Relaxed crystal structures

SrTi2SnO6 (Amm2), relaxed in r2SCAN:
{"group": "Amm2", "cell": {"a": 3.799, "b": 7.546, "c": 9.321}, "sites": [["Sr", "2a", 0, 0, 0], ["Ti", "4e", 0.5, 0.2487, 0.2344], ["Sn", "2a", 0, 0, 0.5273], ["O", "2b", 0.5, 0, 0.194], ["O", "2b", 0.5, 0, 0.6554], ["O", "4d", 0, 0.234, 0.6763], ["O", "4e", 0.5, 0.2095, 0.917]]}

Sr2PbTi4SnO12 (Pmm2), relaxed in r2SCAN:
{"group": "Pmm2", "cell": {"a": 3.821, "b": 7.602, "c": 9.065}, "sites": [["Sr", "1a", 0, 0, 0], ["Pb", "1b", 0, 0.5, 0.0091], ["Sn", "1a", 0, 0, 0.5204], ["Sr", "1b", 0, 0.5, 0.4905], ["Ti", "2h", 0.5, 0.2482, 0.2346], ["Ti", "2h", 0.5, 0.2511, 0.7273], ["O", "1c", 0.5, 0, 0.192], ["O", "1d", 0.5, 0.5, 0.1648], ["O", "2g", 0, 0.259, 0.181], ["O", "1c", 0.5, 0, 0.6545], ["O", "1d", 0.5, 0.5, 0.695], ["O", "2g", 0, 0.2349, 0.675], ["O", "2h", 0.5, 0.285, 0.4247], ["O", "2h", 0.5, 0.2179, 0.9174]]}

Sr2Ti3SnO9 (Pm), relaxed in r2SCAN:
{"group": "Pm", "cell": {"a": 5.648, "b": 3.871, "c": 8.805, "beta": 105.45}, "sites": [["Sn", "1a", 0.1267, 0, 0.0633], ["Sr", "1a", 0.3948, 0, 0.707], ["Sr", "1a", 0.7333, 0, 0.3745], ["Ti", "1b", 0.5752, 0.5, 0.0345], ["Ti", "1b", 0.8966, 0.5, 0.7092], ["Ti", "1b", 0.2239, 0.5, 0.3735], ["O", "1b", 0.3316, 0.5, 0.1717], ["O", "1b", 0.6797, 0.5, 0.8479], ["O", "1b", 0.0359, 0.5, 0.5195], ["O", "1a", 0.5017, 0, 0.0252], ["O", "1a", 0.8533, 0, 0.6757], ["O", "1a", 0.1984, 0, 0.3414], ["O", "1b", 0.1959, 0.5, 0.8409], ["O", "1b", 0.5237, 0.5, 0.5101], ["O", "1b", 0.8376, 0.5, 0.199]]}

Sr5Ti8Sn3O24 (Pmm2), relaxed in r2SCAN:
{"group": "Pmm2", "cell": {"a": 7.646, "b": 7.607, "c": 8.945}, "sites": [["Sr", "1a", 0, 0, 0.0073], ["Sr", "1c", 0.5, 0, 0.0161], ["Sn", "1b", 0, 0.5, 0.0411], ["Sr", "1d", 0.5, 0.5, 0], ["Sn", "1a", 0, 0, 0.5326], ["Sn", "1c", 0.5, 0, 0.53], ["Sr", "1b", 0, 0.5, 0.5057], ["Sr", "1d", 0.5, 0.5, 0.4939], ["Ti", "4i", 0.2518, 0.2491, 0.2453], ["Ti", "4i", 0.252, 0.2516, 0.7393], ["O", "2e", 0.2467, 0, 0.2029], ["O", "2f", 0.243, 0.5, 0.1762], ["O", "2e", 0.2504, 0, 0.669], ["O", "2f", 0.2601, 0.5, 0.7094], ["O", "2g", 0, 0.2604, 0.1844], ["O", "2h", 0.5, 0.2612, 0.2021], ["O", "2g", 0, 0.2343, 0.6948], ["O", "2h", 0.5, 0.2358, 0.6818], ["O", "4i", 0.2444, 0.2844, 0.4386], ["O", "4i", 0.2689, 0.2244, 0.9322]]}

Sr2PbTi4SnO12 (Imm2), relaxed in r2SCAN:
{"group": "Imm2", "cell": {"a": 7.624, "b": 7.593, "c": 9.122}, "sites": [["Sr", "2a", 0, 0, 0.007], ["Sr", "2b", 0, 0.5, 0.5154], ["Sn", "2b", 0, 0.5, 0.0407], ["Pb", "2a", 0, 0, 0.5174], ["Ti", "8e", 0.2503, 0.2489, 0.2458], ["O", "4c", 0.2451, 0, 0.2081], ["O", "4c", 0.2542, 0, 0.6738], ["O", "4d", 0, 0.2621, 0.1863], ["O", "4d", 0, 0.2386, 0.6979], ["O", "8e", 0.2413, 0.2838, 0.4345]]}

BaSr4Ti8Sn3O24 (Pmm2), relaxed in r2SCAN:
{"group": "Pmm2", "cell": {"a": 7.635, "b": 7.601, "c": 9.133}, "sites": [["Sr", "1a", 0, 0, 0.0073], ["Sr", "1c", 0.5, 0, 0.0137], ["Sn", "1b", 0, 0.5, 0.0438], ["Ba", "1d", 0.5, 0.5, -0.021], ["Sn", "1a", 0, 0, 0.5241], ["Sn", "1c", 0.5, 0, 0.5256], ["Sr", "1b", 0, 0.5, 0.5004], ["Sr", "1d", 0.5, 0.5, 0.4944], ["Ti", "4i", 0.2526, 0.2488, 0.2444], ["Ti", "4i", 0.2496, 0.249, 0.7314], ["O", "2e", 0.2468, 0, 0.1999], ["O", "2f", 0.2414, 0.5, 0.1765], ["O", "2e", 0.2488, 0, 0.6575], ["O", "2f", 0.2588, 0.5, 0.705], ["O", "2g", 0, 0.2596, 0.1829], ["O", "2h", 0.5, 0.2577, 0.1973], ["O", "2g", 0, 0.2355, 0.6817], ["O", "2h", 0.5, 0.2351, 0.6772], ["O", "4i", 0.2468, 0.2851, 0.4334], ["O", "4i", 0.2622, 0.2152, 0.9197]]}

BaSr4Ti8Sn3O24 (Pmm2), relaxed in SCAN:
{"group": "Pmm2", "cell": {"a": 7.635, "b": 7.595, "c": 9.02}, "sites": [["Sr", "1a", 0, 0, 0.0073], ["Sr", "1c", 0.5, 0, 0.0146], ["Sn", "1b", 0, 0.5, 0.0433], ["Ba", "1d", 0.5, 0.5, -0.021], ["Sn", "1a", 0, 0, 0.5225], ["Sn", "1c", 0.5, 0, 0.5244], ["Sr", "1b", 0, 0.5, 0.5021], ["Sr", "1d", 0.5, 0.5, 0.4948], ["Ti", "4i", 0.2523, 0.2491, 0.2456], ["Ti", "4i", 0.2495, 0.2487, 0.7325], ["O", "2e", 0.2455, 0, 0.2037], ["O", "2f", 0.2426, 0.5, 0.1782], ["O", "2e", 0.2497, 0, 0.6585], ["O", "2f", 0.2574, 0.5, 0.7078], ["O", "2g", 0, 0.2608, 0.1853], ["O", "2h", 0.5, 0.2568, 0.2], ["O", "2g", 0, 0.2343, 0.6843], ["O", "2h", 0.5, 0.2367, 0.6794], ["O", "4i", 0.2461, 0.2854, 0.4368], ["O", "4i", 0.2617, 0.2144, 0.9232]]}

BaSr4Ti8Sn3O24 (Pmmm), relaxed in r2SCAN:
{"group": "Pmmm", "cell": {"a": 7.845, "b": 7.851, "c": 7.827}, "sites": [["Sr", "1a", 0, 0, 0], ["Sr", "1b", 0.5, 0, 0], ["Sn", "1e", 0, 0.5, 0], ["Ba", "1f", 0.5, 0.5, 0], ["Sn", "1c", 0, 0, 0.5], ["Sn", "1d", 0.5, 0, 0.5], ["Sr", "1g", 0, 0.5, 0.5], ["Sr", "1h", 0.5, 0.5, 0.5], ["Ti", "8A", 0.249, 0.2487, 0.2516], ["O", "4w", 0.2623, 0, 0.2639], ["O", "4x", 0.2343, 0.5, 0.2392], ["O", "4u", 0, 0.2343, 0.25], ["O", "4v", 0.5, 0.2596, 0.2556], ["O", "4z", 0.2464, 0.2666, 0.5], ["O", "4y", 0.2523, 0.233, 0]]}

Sr3Pb2Ti6SnO18 (Amm2), relaxed in SCAN:
{"group": "Amm2", "cell": {"a": 11.633, "b": 7.716, "c": 8.337}, "sites": [["Sr", "2a", 0, 0, 0], ["Sr", "4c", 0.3341, 0, -0.0025], ["Sn", "2a", 0, 0, 0.5367], ["Pb", "4c", 0.3322, 0, 0.5126], ["Ti", "8f", 0.1672, 0.246, 0.2443], ["Ti", "4e", 0.5, 0.2479, 0.2429], ["O", "4c", 0.1668, 0, 0.2159], ["O", "2b", 0.5, 0, 0.2153], ["O", "4c", 0.1636, 0, 0.6873], ["O", "2b", 0.5, 0, 0.6929], ["O", "4d", 0, 0.236, 0.7016], ["O", "8f", 0.3331, 0.2416, 0.7068], ["O", "8f", 0.1688, 0.2232, 0.9541], ["O", "4e", 0.5, 0.2289, 0.9549]]}

Sr3Pb2Ti6SnO18 (Amm2), relaxed in r2SCAN:
{"group": "Amm2", "cell": {"a": 11.499, "b": 7.628, "c": 8.921}, "sites": [["Sr", "2a", 0, 0, 0], ["Sr", "4c", 0.3339, 0, -0.0005], ["Sn", "2a", 0, 0, 0.5316], ["Pb", "4c", 0.3321, 0, 0.5081], ["Ti", "8f", 0.1674, 0.2479, 0.2367], ["Ti", "4e", 0.5, 0.2499, 0.2353], ["O", "4c", 0.1664, 0, 0.2006], ["O", "2b", 0.5, 0, 0.2008], ["O", "4c", 0.1642, 0, 0.6676], ["O", "2b", 0.5, 0, 0.6708], ["O", "4d", 0, 0.2359, 0.6837], ["O", "8f", 0.333, 0.2414, 0.6875], ["O", "8f", 0.1695, 0.2177, 0.9303], ["O", "4e", 0.5, 0.2225, 0.9306]]}

Sr3Pb2Ti6SnO18 (Amm2), relaxed in HSEsol:
{"group": "Amm2", "cell": {"a": 11.56, "b": 7.683, "c": 8.133}, "sites": [["Sr", "2a", 0, 0, 0], ["Sr", "4c", 0.3342, 0, -0.0033], ["Sn", "2a", 0, 0, 0.5387], ["Pb", "4c", 0.3324, 0, 0.5144], ["Ti", "8f", 0.1672, 0.2451, 0.2457], ["Ti", "4e", 0.5, 0.2471, 0.2444], ["O", "4c", 0.167, 0, 0.218], ["O", "2b", 0.5, 0, 0.2168], ["O", "4c", 0.164, 0, 0.6945], ["O", "2b", 0.5, 0, 0.7029], ["O", "4d", 0, 0.2353, 0.706], ["O", "8f", 0.3331, 0.2415, 0.7115], ["O", "8f", 0.1688, 0.2275, 0.9606], ["O", "4e", 0.5, 0.2342, 0.9618]]}

Sr3Pb2Ti6SnO18 (Cm), relaxed in r2SCAN:
{"group": "Cm", "cell": {"a": 11.768, "b": 7.626, "c": 9.721, "beta": 116.14}, "sites": [["Sn", "2a", 0.9882, 0, 0.0203], ["Pb", "2a", 0.3309, 0, 0.3388], ["Pb", "2a", 0.6645, 0, 0.6738], ["Sr", "2a", 0.5002, 0, -0.0021], ["Sr", "2a", 0.8347, 0, 0.3345], ["Sr", "2a", 0.1645, 0, 0.6676], ["Ti", "4b", 0.0897, 0.2514, 0.3241], ["Ti", "4b", 0.4204, 0.2505, 0.6584], ["Ti", "4b", 0.7528, 0.2522, 0.9906], ["O", "2a", 0.1083, 0, 0.2757], ["O", "2a", 0.4428, 0, 0.6132], ["O", "2a", 0.7796, 0, 0.9482], ["O", "2a", 0.5969, 0, 0.2987], ["O", "2a", 0.9316, 0, 0.6318], ["O", "2a", 0.2698, 0, 0.9713], ["O", "4b", 0.9391, 0.2367, 0.1218], ["O", "4b", 0.2703, 0.2418, 0.4571], ["O", "4b", 0.6036, 0.24, 0.7937], ["O", "4b", 0.0238, 0.2218, 0.4529], ["O", "4b", 0.3518, 0.2179, 0.7832], ["O", "4b", 0.6934, 0.2176, 0.1245]]}

Sr3Pb2Ti6SnO18 (P3m1), relaxed in r2SCAN:
{"group": "P3m1", "cell": {"a": 5.559, "c": 13.754}, "sites": [["Sr", "1a", 0, 0, 0], ["Sr", "1b", "1/3", "2/3", 0.3321], ["Sr", "1c", "2/3", "1/3", 0.6636], ["Pb", "1a", 0, 0, 0.4908], ["Pb", "1b", "1/3", "2/3", 0.8237], ["Ti", "1a", 0, 0, 0.2488], ["Ti", "1a", 0, 0, 0.7496], ["Ti", "1b", "1/3", "2/3", 0.0887], ["Ti", "1b", "1/3", "2/3", 0.5805], ["Ti", "1c", "2/3", "1/3", 0.4141], ["Ti", "1c", "2/3", "1/3", 0.9136], ["Sn", "1c", "2/3", "1/3", 0.1427], ["O", "3d", 0.1667, 0.8333, 0.179], ["O", "3d", 0.1688, 0.8312, 0.6827], ["O", "3d", 0.4999, 0.5001, 0.5129], ["O", "3d", 0.5044, 0.4956, 0.0183], ["O", "3d", 0.8336, 0.1664, 0.847], ["O", "3d", 0.8367, 0.1633, 0.3494]]}
